Trigonal La2Rh3Zn from first principles

The starting structure is a guess, made by putting other elements into another crystal's structure, and relaxing or resizing it with learned potentials.

How was it computed?
Structure relaxed by r2SCAN in our DFT code. Relaxed separately: PBEsol (our DFT code).

Computing times, on virtual CPUs of a shared AMD EPYC server
Method | k-points | One run
r2SCAN (our DFT code) | 8×8×8 | 33 s on 1 CPU
PBEsol (our DFT code) | 8×8×8 | 26 s on 1 CPU
MN15-L (VASP) | 8×8×8 | not given
r2SCAN+SOC (our DFT code) | 8×8×8 | 95 s on 1 CPU
HSEsol (our DFT code) | 7×7×7 | 44 s on 6 CPUs
HSE06 (our DFT code) | 7×7×7 | 42 s on 6 CPUs
PBEsol+DMFT (w2dynamics) | 8×8×8 | not given
One run is the wall time to compute the 6-atom cell from scratch, at fixed geometry with those k-points, plus any analysis of its bands, orbitals and charges, which differs between methods. DMFT's k-points and times are for primitive cells, which can have fewer atoms, and one run covers its bands and all the iterations of its loop.

The plasma energy is the unscreened one, from the bands' slopes on the Fermi surface, which was sampled on a fine grid of its own, and not on the k-mesh. It is not the plasmon's energy, which is shifted by transitions between bands. Among metals that have been measured, Drude fits to optical data mostly come within 10% of such values for simple and noble metals. They are up to about 40% lower for transition metals and their compounds, and lower still for strongly correlated ones. The mean over directions is a root mean square. The resistivity is only the part that phonons cause in a perfect, ordered crystal, by the Boltzmann equation with harmonic phonons and no thermal expansion. In tests, half of 74 compounds measured 1.1 to 2 times r2SCAN's value, or 1.2 to 2.1 times PBEsol's, in part from their defects. A quarter measured more, carbides often several times as much, and a few about a third less than was computed. The mean over directions is the inverse of the mean conductivity, and is near a polycrystal's value.

Where are the atoms?
The crystal is trigonal (R-3m). Its primitive cell in POSCAR format:
La2Rh3Zn
1.0
2.8674 1.6555 3.9844
-2.8674 1.6555 3.9844
0 -3.3109 3.9844
Zn Rh La
1 3 2
Direct
0 0 0
0 0 0.5
0.5 0 0
0 0.5 0
0.3651 0.3651 0.3651
0.6349 0.6349 0.6349

What is known of its stability?
At 0 K, r2SCAN finds no imaginary vibration in a supercell of 48 atoms.

What does the calculation predict?
Formation energy (eV/atom): r2SCAN gives −0.745, PBEsol gives −0.678
Volume per atom (Å³): r2SCAN gives 18.91, PBEsol gives 18.29
Resistivity from phonons at 300 K (mean over directions), in μΩ cm: r2SCAN gives 34.0, PBEsol gives 36.6
Drude plasma energy (mean over directions), in eV: r2SCAN gives 3.91, PBEsol gives 3.88

It has no band gap in r2SCAN. It has none in HSEsol or HSE06 either. Dynamical mean-field theory (PBEsol+DMFT in w2dynamics; U = 4.5 eV and J = 0.67 eV on Rh d; no 4f states) describes the paramagnet at 600 K. Such results depend on U and J. The paramagnet is a Fermi liquid. It has a mass enhancement of 1.1 and no large unscreened d moment.